Relaxed structures from a DFT study of these cases:
- N on O's site with added F near the interface of amorphous SiO2 on amorphous InGaZnO4 (model 2)
- N on O's site near the interface of amorphous SiO2 on amorphous InGaZnO4 (model 2)

They can include metastable forms and reference structures, such as a clean host or a free molecule. Learned potentials proposed many of the starting structures, and made any amorphous part.

A periodic cell (FGa20In20NO149Si35Zn20, charge +4), relaxed in r2SCAN:
246
Lattice="11 0 0 0 11 0 0 0 26.7144" pbc="T T T"
In 0.013 9.036 0.029
In 8.405 5.786 0.054
Zn 9.035 1.183 0.203
O 7.014 1.476 0.18
O 3.557 9.009 0.156
Zn 10.776 3.525 0.543
O 7.255 3.966 0.545
O 6.718 6.893 0.744
Zn 5.883 0.145 0.841
O 6.79 9.467 0.885
O 9.736 10.564 1.006
Ga 2.584 10.487 1.051
Zn 2.68 7.52 1.185
O 9.749 7.847 1.283
O 4.255 0.054 1.75
Zn 2.404 2.537 1.653
O 3.953 6.193 1.69
O 9.623 2.439 1.829
O 1.471 9.159 1.78
O 1.083 4.08 1.952
O 1.646 0.831 2.118
O 9.116 5.347 2.072
In 8.466 9.219 2.248
Zn 10.732 6.578 2.286
Zn 10.602 0.708 2.407
In 7.915 3.444 2.551
In 5.723 6.641 2.57
O 1.491 6.819 2.953
O 3.41 3.228 3.12
In 2.826 5.206 3.15
O 6.641 2.03 3.393
O 7.458 7.645 3.444
Ga 4.616 10.25 3.397
O 8.997 10.804 3.538
In 0.034 3.556 3.649
O 6.784 5.067 3.638
Ga 1.687 8.589 3.571
O 3.592 8.736 3.686
Ga 8.506 6.004 3.784
O 6.409 10.172 3.761
Zn 4.857 2.387 4.01
Zn 1.987 0.837 4.145
O 0.224 1.621 4.246
Ga 7.368 0.665 4.413
O 9.18 4.057 4.373
O 4.481 6.223 4.421
O 10.042 6.823 4.373
O 3.894 0.596 4.451
O 0.97 10.008 4.554
Zn 10.149 0.09 5.105
O 1.525 4.622 5.061
Zn 6.911 8.664 5.111
Ga 5.806 5.151 5.332
Ga 3.776 7.693 5.417
O 1.847 7.776 5.542
O 8.665 1.256 5.653
O 4.638 3.64 5.655
In 0.281 6.338 5.943
Ga 2.804 3.603 6.039
O 5.047 8.986 5.994
O 6.195 0.944 6.189
O 6.766 6.747 6.156
O 8.268 9.506 6.232
O 2.47 1.789 6.327
In 9.064 3.183 6.348
O 7.136 4.229 6.406
Ga 1.16 9.478 6.366
In 4.314 0.059 6.461
O 0.016 10.925 6.863
O 9.708 5.215 7.006
O 4.044 6.627 7.017
Zn 6.139 2.692 7.175
Zn 7.826 0.302 7.28
Ga 7.9 5.781 7.278
O 2.685 9.916 7.298
Ga 0.962 1.386 7.363
O 10.845 2.832 7.443
O 10.925 8.375 7.422
Zn 5.629 7.7 7.486
Ga 9.081 8.783 7.67
O 2.594 4.125 7.842
O 7.99 2.203 8.102
Zn 0.446 4.421 8.188
O 1.133 6.234 8.213
Ga 3.005 5.95 8.309
O 8.599 7.184 8.483
O 4.493 0.624 8.555
Zn 3.311 2.499 8.783
O 5.324 3.089 8.883
O 6.888 5.435 8.949
O 8.345 10.023 8.886
Ga 0.88 8.02 9.013
O 1.683 1.355 9.077
O 5.501 8.67 9.065
In 3.697 9.759 9.156
O 2.655 7.913 9.57
Ga 8.477 2.603 9.795
Ga 5.482 4.619 9.873
O 3.979 5.713 9.875
Ga 8.31 6.002 9.958
Zn 9.712 10.589 10.149
O 9.901 1.506 10.202
O 0.221 9.298 10.241
In 5.216 1.399 10.406
O 9.095 4.342 10.36
O 10.738 6.585 10.357
In 6.99 8.995 10.413
Ga 0.666 1.948 10.452
O 3.696 2.817 10.766
O 0.953 3.764 10.808
O 3.425 10.653 11.034
O 7.219 2.122 11.102
N 0.287 5.979 11.18
Ga 3.683 7.117 11.167
O 8.098 7.208 11.318
O 5.973 10.655 11.337
Ga 2.659 3.989 11.647
O 5.982 4.832 11.645
O 8.573 9.876 11.684
In 1.54 10.117 11.709
Zn 10.242 4.199 11.92
O 5.329 7.893 11.854
O 0.854 1.09 12.063
O 2.905 5.759 12.31
O 2.727 8.341 12.3
In 7.391 0.47 12.619
Zn 6.893 3.445 12.626
In 6.656 6.427 12.818
In 9.439 8.36 12.762
In 4.375 9.742 12.757
F 10.648 6.62 13.128
Zn 1.565 7.179 13.325
O 0.335 9.1 13.336
O 2.589 3.43 13.393
O 8.123 4.719 13.487
O 6.066 2.012 13.555
O 10.382 3.522 13.686
O 8.944 0.786 13.842
O 2.404 10.588 13.798
In 1.016 2.065 13.88
O 8.054 7.481 14.025
O 5.657 10.612 14.14
In 3.421 5.061 14.348
O 5.239 6.262 14.429
Si 1.139 9.942 14.54
Si 9.157 4.137 14.64
Si 5.54 1.11 14.815
O 0.112 0.12 15.005
Si 9.464 0.034 15.142
O 2.116 6.54 15.123
O 8.941 9.487 15.147
O 4.051 1.525 15.27
O 8.342 3.029 15.471
Si 8.082 8.147 15.52
O 3.974 8.268 15.618
O 1.591 2.549 15.725
O 9.768 5.163 15.743
Si 5.242 7.265 15.756
O 1.416 8.967 15.775
O 6.52 8.222 15.912
O 6.527 1.26 16.088
Si 2.486 7.808 16.124
Si 3.096 2.434 16.202
O 3.846 3.988 16.191
O 9.065 0.718 16.526
Si 7.948 1.889 16.554
O 8.853 7.366 16.664
O 5.026 6.231 16.969
Si 9.363 5.904 17.152
Si 4.615 4.753 17.484
O 3.091 1.954 17.713
O 2.514 7.557 17.685
O 5.894 3.904 17.878
O 8.176 5.113 17.895
O 7.979 2.468 18.044
O 10.545 6.165 18.205
O 0.688 0.793 18.446
Si 7.375 3.873 18.553
O 3.584 4.84 18.684
Si 1.949 1.782 18.849
O 1.338 3.21 19.283
Si 2.54 7.942 19.275
O 9.823 9.777 19.285
O 2.957 9.475 19.526
Si 10.803 0.056 19.609
Si 10.82 6.556 19.775
O 1.088 7.547 19.829
O 2.834 1.104 20.02
O 3.614 7.045 20.054
O 7.365 3.911 20.15
Si 3.749 5.453 20.195
O 9.866 1.136 20.395
O 9.631 7.425 20.462
O 0.077 5.159 20.563
Si 9.238 8.991 20.629
Si 2.508 10.628 20.588
Si 1.21 4 20.694
O 5.218 5.223 20.74
O 0.91 10.52 20.675
O 7.644 9.053 20.979
O 2.608 4.739 21.071
Si 6.47 4.467 21.385
Si 9.344 0.587 21.838
O 0.936 2.859 21.805
O 7.722 0.541 21.949
O 9.765 9.97 21.873
O 3.131 10.524 22.047
O 7.311 5.521 22.244
Si 7.18 10.012 22.231
O 5.889 3.249 22.265
O 5.591 9.878 22.322
O 10.005 1.497 22.995
Si 4.37 10.63 23.048
Si 0.429 2.25 23.196
O 4.878 1.111 23.435
O 9.592 4.97 23.394
O 8.843 7.402 23.383
Si 8.251 5.887 23.491
Si 5.318 2.639 23.622
O 7.766 9.698 23.732
O 1.379 1.212 24.03
O 3.967 3.388 24.191
O 0.446 3.462 24.261
O 0.922 6.004 24.261
Si 8.844 8.678 24.377
O 3.889 9.932 24.421
Si 10.764 4.89 24.478
O 6.466 2.842 24.77
O 3.203 7.342 24.8
O 10.269 9.239 24.84
O 7.535 5.638 24.901
Si 2.039 6.365 25.371
O 5.587 8.281 25.434
Si 4.009 8.638 25.356
Si 1.22 1.252 25.645
Si 3.47 3.534 25.711
O 8.174 8.15 25.799
O 2.728 4.954 25.924
O 10.224 4.927 26.038
O 10.808 1.811 26.227
O 2.401 2.346 26.26
O 1.536 10.783 26.252
Si 6.371 2.929 26.38
Si 6.737 8.228 26.529
O 1.285 7.143 26.586
O 4.76 3.194 26.696

A periodic cell (FGa20In20NO149Si35Zn20, charge +3, net moment 1 μB), relaxed in r2SCAN:
246
Lattice="11 0 0 0 11 0 0 0 26.7144" pbc="T T T"
O 3.438 9.088 0.035
In 8.387 5.89 0.11
Zn 8.992 1.182 0.218
O 6.967 1.526 0.195
Zn 10.708 3.55 0.579
O 7.187 4.03 0.58
O 6.604 6.957 0.71
Zn 5.83 0.214 0.88
O 6.702 9.515 0.89
O 9.694 10.543 0.96
Ga 2.503 10.508 1.053
Zn 2.653 7.574 1.156
O 9.673 7.783 1.21
Zn 2.348 2.529 1.701
O 3.888 6.25 1.716
O 4.191 0.031 1.753
O 1.443 9.143 1.797
O 9.572 2.436 1.85
O 1.024 4.072 1.993
O 1.587 0.827 2.141
O 9.063 5.349 2.095
In 8.429 9.219 2.181
Zn 10.678 6.599 2.316
Zn 10.546 0.68 2.405
In 7.864 3.46 2.549
In 5.673 6.664 2.571
O 1.418 6.814 3.017
O 3.438 3.273 3.062
In 2.765 5.216 3.16
O 6.601 2.015 3.37
O 7.419 7.653 3.417
Ga 4.552 10.243 3.406
O 8.936 10.764 3.513
O 6.725 5.081 3.641
Ga 1.662 8.578 3.601
In 10.983 3.509 3.687
O 3.559 8.72 3.724
Ga 8.458 6.013 3.8
O 6.337 10.179 3.792
Zn 4.812 2.368 4.006
Zn 1.913 0.784 4.186
Ga 7.386 0.642 4.338
O 0.162 1.583 4.293
O 9.126 4.077 4.381
O 9.986 6.83 4.411
O 3.841 0.595 4.457
O 4.406 6.207 4.466
O 0.949 9.957 4.634
Zn 10.083 0.035 5.122
O 1.495 4.588 5.08
Zn 6.888 8.676 5.094
Ga 5.736 5.125 5.318
Ga 3.735 7.658 5.489
O 8.596 1.283 5.623
O 4.591 3.596 5.647
O 1.834 7.729 5.61
In 0.275 6.301 5.945
O 5.012 8.966 6.013
Ga 2.753 3.551 6.075
O 6.689 6.765 6.126
O 8.287 9.553 6.138
O 6.124 0.964 6.278
O 2.397 1.73 6.336
In 8.96 3.199 6.324
O 7.046 4.253 6.428
In 4.272 0.034 6.46
Ga 1.131 9.429 6.465
O 10.952 10.881 6.931
O 9.607 5.312 7.005
Zn 7.798 0.375 7.245
Zn 6.06 2.711 7.193
O 4.014 6.617 7.162
O 10.802 2.92 7.319
Ga 7.824 5.847 7.255
O 2.693 9.865 7.322
Ga 0.845 1.422 7.35
Zn 5.61 7.733 7.496
O 10.944 8.282 7.5
Ga 9.165 8.892 7.557
O 2.735 4 7.873
O 8.013 2.279 8.146
O 1.081 6.068 8.312
Zn 10.925 4.496 8.352
Ga 2.945 5.788 8.361
O 8.418 7.417 8.408
O 4.427 0.57 8.581
Zn 3.282 2.317 8.767
O 8.46 10.175 8.786
O 5.314 3.076 8.979
O 7.168 5.39 8.987
O 1.548 1.414 9.065
O 5.522 8.706 9.083
Ga 0.717 7.781 9.239
In 3.636 9.646 9.166
O 2.639 7.735 9.677
Ga 8.608 2.736 9.799
Ga 5.725 4.659 9.796
Ga 8.705 6.195 9.84
O 9.552 4.455 9.994
O 3.94 5.412 10.027
Zn 9.938 10.69 9.96
O 0.47 9.498 10.08
In 7.201 9.035 10.207
In 5.385 1.295 10.302
O 9.961 1.603 10.364
O 10.518 6.953 10.498
Ga 0.745 2.081 10.553
O 3.587 2.326 10.901
O 1.319 3.821 10.972
O 7.283 2.195 11.061
O 3.57 10.545 11.083
Zn 0.12 5.236 11.197
Ga 3.588 7.084 11.237
O 7.988 7.226 11.216
Ga 3.196 4.134 11.342
O 6.211 10.602 11.343
O 8.852 9.86 11.528
O 6.15 4.832 11.556
In 1.615 10.08 11.704
O 5.28 7.719 11.826
O 1.136 1.123 12.052
O 2.71 5.755 12.329
In 9.679 8.103 12.315
In 7.801 0.558 12.359
O 2.772 8.361 12.423
In 4.615 9.562 12.644
Zn 6.284 3.353 12.736
In 6.738 6.419 12.773
O 4.165 3.569 12.96
F 10.866 6.257 12.98
In 2.834 1.77 13.06
Zn 1.576 7.223 13.446
O 0.379 9.052 13.351
O 6.293 1.657 13.6
O 7.808 4.632 13.671
O 2.408 10.709 13.815
O 9.028 0.868 13.914
O 8.342 7.465 13.881
N 10.101 3.019 14.218
In 3.487 5.053 14.254
O 5.47 10.337 14.301
O 5.296 6.248 14.391
Si 1.153 9.977 14.545
O 2.244 3.17 14.647
Si 5.617 0.834 14.84
Si 8.611 4.133 14.932
O 10.902 2.677 14.956
O 4.129 1.523 15.121
O 0.117 0.005 15.196
Si 9.502 0.039 15.206
O 2.204 6.479 15.176
O 8.885 9.554 15.248
Si 8.215 8.107 15.384
O 7.808 3.044 15.743
Si 5.359 7.2 15.733
O 6.642 8.139 15.72
O 4.086 8.185 15.745
O 1.58 8.945 15.698
Si 3.174 2.634 15.862
O 9.576 5.013 15.861
O 6.431 0.96 16.246
O 4.081 3.989 16.195
Si 2.575 7.766 16.151
O 9.062 0.832 16.534
O 8.867 7.302 16.615
Si 7.762 1.747 16.741
O 5.291 6.177 16.987
O 2.382 2.088 17.101
Si 9.292 5.882 17.254
Si 4.736 4.758 17.516
O 2.496 7.528 17.717
O 8.172 5.038 18.049
O 5.893 3.834 18.079
O 7.878 2.322 18.232
O 10.514 6.158 18.249
O 0.418 0.826 18.302
Si 1.697 1.814 18.542
O 3.588 4.892 18.607
Si 7.38 3.787 18.722
O 1.22 3.209 19.195
Si 2.527 7.923 19.301
O 9.783 9.753 19.288
O 2.824 1.083 19.445
O 2.976 9.448 19.529
Si 10.703 0.08 19.564
Si 10.81 6.554 19.821
O 1.066 7.56 19.857
O 3.577 7.009 20.098
Si 3.741 5.414 20.157
O 7.411 3.861 20.314
O 9.781 1.151 20.365
Si 2.535 10.768 20.366
O 9.617 7.419 20.499
O 0.939 10.674 20.544
Si 1.181 3.946 20.648
O 0.084 5.147 20.585
O 5.214 5.161 20.685
Si 9.215 8.987 20.651
O 2.611 4.633 20.986
O 7.623 9.054 20.983
Si 6.414 4.436 21.466
O 0.93 2.789 21.745
Si 9.294 0.601 21.82
O 9.775 10 21.846
O 3.222 10.949 21.795
O 7.675 0.55 21.901
O 5.53 9.911 22.244
Si 7.124 10.03 22.212
O 5.772 3.208 22.288
O 7.166 5.512 22.364
O 9.958 1.521 22.962
Si 4.312 10.692 22.951
Si 0.392 2.253 23.169
O 9.509 5.007 23.411
O 8.727 7.432 23.375
O 4.901 1.063 23.578
Si 8.164 5.917 23.568
Si 5.264 2.626 23.686
O 7.722 9.754 23.7
O 1.321 1.225 24.033
O 3.89 3.352 24.215
O 0.4 3.497 24.183
O 3.667 9.831 24.152
O 0.863 6.015 24.264
Si 8.774 8.71 24.367
Si 10.695 4.904 24.477
O 6.423 2.912 24.795
O 3.174 7.299 24.787
O 10.217 9.224 24.802
O 7.495 5.696 24.992
Si 3.903 8.676 25.254
Si 1.986 6.361 25.372
O 5.504 8.434 25.379
Si 1.14 1.276 25.651
Si 3.403 3.528 25.739
O 8.077 8.251 25.791
O 2.66 4.948 25.934
O 10.178 4.926 26.041
O 10.73 1.863 26.198
O 2.333 2.346 26.276
O 1.436 10.81 26.261
Si 6.326 2.985 26.41
Si 6.631 8.299 26.504
O 1.248 7.159 26.58
O 4.704 3.207 26.71
In 10.949 9.037 26.707

A periodic cell (FGa20In20NO149Si35Zn20, charge +2, net moment 2 μB), relaxed in r2SCAN:
246
Lattice="11 0 0 0 11 0 0 0 26.7144" pbc="T T T"
O 4.702 3.229 0.023
O 3.448 9.13 0.027
In 8.395 5.904 0.094
Zn 8.995 1.223 0.228
O 6.968 1.551 0.199
Zn 10.714 3.578 0.605
O 7.187 4.06 0.58
O 6.621 6.98 0.697
Zn 5.843 0.226 0.876
O 6.746 9.545 0.87
O 9.718 10.583 0.945
Ga 2.511 10.553 1.059
Zn 2.667 7.623 1.179
O 9.698 7.829 1.213
O 4.204 0.072 1.744
Zn 2.345 2.579 1.735
O 3.93 6.305 1.711
O 9.555 2.465 1.818
O 1.454 9.195 1.802
O 1.021 4.117 2.015
O 1.603 0.872 2.147
O 9.075 5.395 2.085
In 8.466 9.275 2.184
Zn 10.713 6.635 2.305
Zn 10.561 0.75 2.41
In 7.893 3.518 2.559
In 5.712 6.715 2.577
O 3.474 3.34 3.046
O 1.467 6.872 2.977
In 2.812 5.282 3.169
O 6.619 2.082 3.367
O 7.463 7.707 3.41
Ga 4.576 10.308 3.407
O 8.961 10.846 3.49
Ga 1.682 8.632 3.614
O 6.762 5.145 3.664
O 3.584 8.786 3.709
In 0.045 3.604 3.767
Ga 8.501 6.068 3.808
O 6.369 10.247 3.764
Zn 4.837 2.439 4.018
Zn 1.935 0.858 4.211
Ga 7.414 0.713 4.328
O 0.173 1.65 4.276
O 9.152 4.143 4.388
O 10.06 6.845 4.395
O 3.874 0.659 4.456
O 4.452 6.29 4.459
O 0.956 10.035 4.621
Zn 10.088 0.097 5.13
O 1.553 4.675 5.075
Zn 6.918 8.741 5.08
Ga 5.764 5.212 5.342
Ga 3.768 7.742 5.48
O 8.62 1.379 5.609
O 4.625 3.676 5.63
O 1.869 7.816 5.566
In 0.314 6.383 5.995
O 5.053 9.05 5.993
O 8.377 9.609 6.032
Ga 2.8 3.643 6.091
O 6.732 6.865 6.149
O 6.152 1.053 6.275
O 2.409 1.824 6.268
In 8.968 3.306 6.343
Ga 1.148 9.524 6.449
In 4.312 0.109 6.466
O 7.041 4.355 6.48
O 0 10.993 6.935
O 9.575 5.436 7.048
O 4.063 6.685 7.135
Zn 7.834 0.5 7.236
Zn 6.086 2.788 7.238
Ga 0.877 1.557 7.321
O 10.862 3.079 7.257
Ga 7.805 5.941 7.335
O 2.733 9.911 7.287
O 10.944 8.35 7.427
Zn 5.625 7.829 7.504
Ga 9.165 8.956 7.502
O 2.859 4.081 7.883
O 8.029 2.399 8.122
O 1.123 6.117 8.123
Zn 10.858 4.612 8.411
Ga 2.995 5.883 8.366
O 8.379 7.589 8.502
O 4.46 0.627 8.586
O 8.502 10.299 8.674
Zn 3.375 2.408 8.8
O 1.639 1.535 9.004
O 5.367 3.115 9.047
O 7.175 5.543 9.071
O 5.538 8.802 9.089
Ga 0.737 7.806 9.162
In 3.617 9.695 9.151
O 2.678 7.669 9.598
Ga 8.624 2.77 9.808
Zn 10.079 10.731 9.783
Ga 5.787 4.693 9.877
Ga 8.759 6.313 9.938
O 0.648 9.57 9.928
O 9.535 4.487 10.025
O 10.047 1.644 10.124
O 3.992 5.425 10.076
In 7.31 9.097 10.108
O 10.572 6.909 10.299
In 5.405 1.282 10.359
Ga 0.772 2.165 10.473
O 1.335 3.89 10.938
O 7.325 2.12 11.017
O 3.621 2.358 10.994
O 3.59 10.586 11.052
Ga 3.557 7.092 11.232
Zn 0.136 5.318 11.254
O 8.974 9.989 11.327
Ga 3.2 4.184 11.367
O 8.057 7.349 11.361
O 6.279 10.564 11.36
O 6.329 4.797 11.606
In 1.611 10.134 11.696
O 5.26 7.636 11.819
O 1.115 1.169 11.954
O 2.61 5.814 12.318
In 7.898 0.574 12.378
O 2.748 8.424 12.369
In 4.687 9.532 12.522
In 9.403 8.483 12.702
O 9.498 2.333 12.893
Zn 6.251 3.407 12.909
In 6.749 6.407 12.856
F 10.741 6.449 12.899
O 4.176 3.73 12.998
In 2.725 1.863 13.069
Zn 1.479 7.312 13.377
O 0.346 9.104 13.357
O 6.373 1.628 13.613
O 2.242 10.847 13.832
N 9.806 3.01 13.871
O 7.615 4.622 13.966
O 8.575 10.409 13.968
O 8.249 7.417 14.102
In 3.431 5.188 14.268
O 5.255 10.36 14.254
O 5.23 6.426 14.43
O 2.156 3.277 14.649
Si 1.038 10.078 14.567
Si 5.511 0.834 14.767
Si 8.698 3.947 14.938
O 4.057 1.634 14.956
O 2.147 6.632 15.125
O 10.86 10.988 15.163
Si 9.334 10.486 15.399
Si 8.142 7.824 15.693
O 1.515 9.089 15.74
Si 3.139 2.716 15.806
O 7.949 2.839 15.82
Si 5.289 7.345 15.794
O 4.022 8.335 15.809
O 9.726 4.777 15.883
O 6.597 8.267 15.891
O 9.265 8.955 15.953
Si 2.505 7.888 16.138
O 6.189 0.964 16.229
O 4.102 4.026 16.165
O 8.73 0.437 16.525
Si 7.608 1.552 16.739
O 8.327 6.658 16.779
O 5.146 6.285 17.012
O 2.424 2.095 17.064
Si 9.352 5.525 17.306
Si 4.799 4.788 17.475
O 2.396 7.552 17.689
O 6.106 4.013 17.923
O 10.521 6.218 18.175
O 0.424 0.842 18.265
O 7.615 1.999 18.28
O 8.643 4.464 18.275
Si 1.721 1.819 18.495
O 3.696 4.752 18.625
Si 7.419 3.537 18.752
O 1.243 3.205 19.167
Si 2.512 7.914 19.268
O 9.795 9.775 19.264
O 2.839 1.07 19.399
Si 10.716 0.101 19.535
O 2.979 9.43 19.53
Si 10.801 6.562 19.764
O 1.07 7.549 19.875
O 3.597 6.977 19.986
Si 3.767 5.389 20.13
O 9.798 1.17 20.347
O 7.277 3.646 20.333
Si 2.548 10.77 20.339
O 0.063 5.142 20.517
O 9.611 7.432 20.452
O 0.951 10.695 20.516
Si 1.177 3.958 20.61
Si 9.224 9.002 20.621
O 5.218 5.186 20.738
O 2.597 4.663 20.955
O 7.634 9.081 20.966
Si 6.383 4.367 21.475
O 0.937 2.814 21.727
Si 9.322 0.614 21.805
O 9.793 10.01 21.82
O 3.239 10.965 21.768
O 7.703 0.57 21.904
O 5.551 9.949 22.244
Si 7.146 10.052 22.204
O 5.683 3.191 22.318
O 7.232 5.407 22.33
O 9.99 1.531 22.947
Si 4.307 10.696 22.944
Si 0.42 2.275 23.158
O 8.701 7.421 23.335
O 9.563 5.025 23.402
Si 8.188 5.887 23.54
O 4.858 1.055 23.628
Si 5.217 2.62 23.726
O 7.751 9.756 23.686
O 1.341 1.248 24.033
O 3.654 9.799 24.113
O 0.438 3.517 24.177
O 3.855 3.362 24.252
O 0.9 6.034 24.28
Si 8.789 8.69 24.341
Si 10.733 4.922 24.483
O 6.394 2.922 24.81
O 3.215 7.292 24.82
O 10.24 9.179 24.778
O 7.52 5.67 24.965
Si 3.917 8.692 25.257
Si 2.006 6.382 25.404
O 5.524 8.48 25.378
Si 1.142 1.307 25.653
Si 3.393 3.548 25.78
O 8.092 8.232 25.766
O 10.201 4.945 26.039
O 2.658 4.968 25.984
O 10.731 1.898 26.184
O 2.327 2.366 26.301
O 1.439 10.839 26.259
Si 6.322 3.007 26.428
Si 6.656 8.324 26.496
O 1.265 7.198 26.592
In 10.962 9.073 26.701

A periodic cell (FGa20In20NO149Si35Zn20), relaxed in r2SCAN:
246
Lattice="11 0 0 0 11 0 0 0 26.7144" pbc="T T T"
In 0.003 9.04 0.026
O 6.995 1.492 0.144
In 8.468 5.828 0.107
Zn 9.034 1.16 0.2
O 3.545 9.031 0.179
Zn 10.751 3.506 0.593
O 7.246 4.005 0.563
O 6.775 6.939 0.762
O 6.792 9.511 0.884
Zn 5.899 0.207 0.955
O 9.745 10.537 0.952
Ga 2.55 10.52 1.082
Zn 2.679 7.549 1.235
O 9.737 7.779 1.233
Zn 2.375 2.542 1.708
O 3.987 6.219 1.661
O 4.231 0.072 1.767
O 9.549 2.402 1.754
O 1.419 9.188 1.783
O 1.039 4.07 1.999
O 1.622 0.849 2.127
O 9.123 5.323 2.089
In 8.498 9.21 2.221
Zn 10.74 6.558 2.316
Zn 10.569 0.72 2.41
In 7.915 3.445 2.565
In 5.749 6.647 2.57
O 1.52 6.838 2.907
O 3.534 3.309 2.974
In 2.861 5.234 3.158
O 6.605 2 3.302
O 7.495 7.646 3.445
Ga 4.566 10.274 3.436
O 8.954 10.799 3.491
O 6.781 5.078 3.65
Ga 1.627 8.605 3.598
O 3.537 8.759 3.631
O 6.367 10.184 3.728
In 0.073 3.607 3.777
Ga 8.521 5.989 3.815
Zn 4.841 2.396 4.013
Zn 1.91 0.837 4.226
O 0.152 1.633 4.223
Ga 7.379 0.656 4.329
O 9.15 4.054 4.362
O 4.481 6.264 4.379
O 10.105 6.751 4.367
O 3.845 0.638 4.452
O 0.916 10.025 4.587
O 1.569 4.641 5.043
Zn 10.079 0.09 5.128
Zn 6.889 8.684 5.106
Ga 5.756 5.175 5.342
Ga 3.731 7.729 5.375
O 1.817 7.801 5.491
O 8.593 1.317 5.587
O 4.589 3.649 5.595
O 5.004 9.032 5.905
Ga 2.773 3.59 6.096
In 0.286 6.346 6.05
O 8.348 9.544 6.073
O 6.117 0.998 6.198
O 6.692 6.795 6.163
O 2.346 1.784 6.283
In 8.981 3.217 6.352
O 7.05 4.272 6.422
Ga 1.111 9.503 6.424
In 4.259 0.13 6.488
O 3.961 6.639 6.934
O 10.965 10.963 6.918
O 9.591 5.28 6.962
Zn 7.765 0.359 7.204
Zn 6.079 2.728 7.229
O 2.675 9.958 7.248
O 10.844 2.998 7.328
Ga 7.832 5.857 7.31
Ga 0.857 1.484 7.422
O 10.945 8.325 7.407
Zn 5.49 7.746 7.455
Ga 9.127 8.871 7.559
O 2.784 4.096 7.856
O 7.951 2.22 8.059
O 1.059 6.085 8.136
Ga 2.975 5.909 8.272
O 8.592 7.333 8.397
Zn 10.835 4.53 8.529
O 4.35 0.762 8.585
O 8.288 10.123 8.711
Zn 3.219 2.549 8.931
O 5.392 8.909 8.889
O 5.382 3.156 8.988
O 7.098 5.46 8.996
O 1.553 1.478 9.141
Ga 0.74 7.778 9.166
In 3.538 9.859 9.16
O 2.611 7.896 9.441
Ga 8.496 2.655 9.733
O 4.218 5.89 9.673
O 9.353 4.32 9.909
Ga 5.641 4.739 9.861
Ga 8.573 6.206 9.951
O 0.155 9.376 10.035
Zn 9.697 10.646 9.961
O 9.88 1.519 10.125
In 6.901 9.163 10.212
In 5.232 1.535 10.419
Ga 0.58 2.009 10.611
O 0.438 6.707 10.726
O 3.609 2.795 10.889
Ga 3.604 7.136 10.993
O 3.279 10.688 11.048
O 7.294 2.183 11.101
O 0.819 3.757 11.125
O 7.607 7.369 11.084
N 10.056 6.559 11.206
O 5.913 10.757 11.268
O 8.545 9.946 11.483
O 6.171 4.821 11.626
In 1.375 10.007 11.6
O 5.114 8.033 11.735
Ga 2.597 3.961 11.853
Zn 10.19 4.652 11.879
O 2.91 5.744 12.042
O 0.72 0.916 12.083
O 2.598 8.356 12.194
In 9.354 8.219 12.304
In 7.46 0.473 12.5
Zn 1.397 6.904 12.533
In 6.396 6.627 12.632
Zn 7.004 3.494 12.707
In 4.251 9.745 12.689
O 0.177 8.911 13.203
O 8.749 4.26 13.335
O 2.374 3.328 13.541
O 6.206 1.968 13.579
F 0.354 5.7 13.59
O 8.09 7.509 13.809
O 2.234 10.476 13.883
O 8.839 0.47 13.962
In 1.323 1.532 13.973
O 5.61 10.541 14.035
O 10.748 2.97 14.344
O 5.664 5.983 14.385
Si 1.004 9.568 14.469
Si 9.399 3.733 14.75
Si 5.604 1.003 14.752
In 1.338 4.396 15.034
O 0.068 10.747 15.127
O 4.094 1.372 15.217
O 3.864 7.768 15.269
Si 9.421 10.781 15.262
Si 7.995 7.957 15.377
Si 5.282 7.005 15.55
O 1.358 8.429 15.519
O 8.904 9.277 15.519
O 8.25 2.98 15.595
O 6.429 8.154 15.73
O 1.792 2.463 15.884
O 10.047 4.84 15.859
O 6.53 1.082 16.09
O 2.062 5.938 16.073
Si 2.509 7.461 16.145
Si 3.355 2.338 16.279
O 4.092 3.781 16.275
O 8.569 6.871 16.413
O 9.113 0.658 16.577
Si 7.919 1.742 16.603
O 5.129 6.174 16.928
Si 9.428 5.722 17.122
Si 4.733 4.708 17.439
O 2.81 7.951 17.649
O 3.299 1.732 17.766
O 6.035 3.979 18.009
O 7.878 2.245 18.131
O 8.517 4.801 18.062
O 10.55 6.36 18.092
O 0.833 0.747 18.459
Si 7.479 3.721 18.65
O 3.683 4.84 18.647
Si 2.105 1.731 18.851
O 1.484 3.183 19.212
Si 2.709 8.033 19.247
O 9.916 9.784 19.285
Si 10.91 0.049 19.607
Si 10.932 6.632 19.66
O 1.218 7.597 19.688
O 3.129 9.519 19.705
O 3.714 7.054 20.028
O 2.893 1.146 20.139
Si 3.855 5.46 20.133
O 7.46 3.797 20.256
O 9.965 1.152 20.351
O 0.208 5.191 20.373
O 9.78 7.461 20.469
Si 1.316 4.018 20.601
Si 9.325 9.009 20.631
O 5.318 5.226 20.708
O 0.985 10.515 20.71
Si 2.583 10.665 20.699
O 2.705 4.748 21.019
O 7.724 9.065 20.966
Si 6.521 4.442 21.411
O 0.97 2.924 21.745
Si 9.405 0.628 21.791
O 7.782 0.574 21.867
O 9.827 10.015 21.86
Si 7.244 10.051 22.201
O 3.161 10.598 22.175
O 5.861 3.251 22.273
O 7.328 5.491 22.304
O 5.646 9.938 22.292
O 10.047 1.566 22.934
Si 4.454 10.659 23.109
Si 0.479 2.309 23.151
O 9.633 5.024 23.399
O 8.814 7.445 23.355
O 4.978 1.123 23.517
Si 8.275 5.918 23.537
Si 5.34 2.677 23.663
O 7.83 9.773 23.697
O 1.4 1.255 23.997
O 3.964 3.394 24.195
O 0.503 3.517 24.209
O 0.947 6.045 24.266
Si 8.874 8.714 24.362
Si 10.796 4.922 24.489
O 3.991 9.948 24.469
O 6.496 2.938 24.778
O 3.21 7.383 24.792
O 10.32 9.214 24.804
O 7.604 5.69 24.959
Si 2.059 6.402 25.384
Si 4.028 8.648 25.405
O 5.591 8.244 25.467
Si 1.227 1.282 25.625
Si 3.47 3.553 25.723
O 8.177 8.249 25.779
O 2.754 4.989 25.912
O 10.271 4.919 26.044
O 10.803 1.834 26.167
O 2.39 2.383 26.243
O 1.57 10.821 26.225
Si 6.383 2.966 26.397
Si 6.761 8.266 26.543
O 1.307 7.169 26.59
O 4.767 3.212 26.683
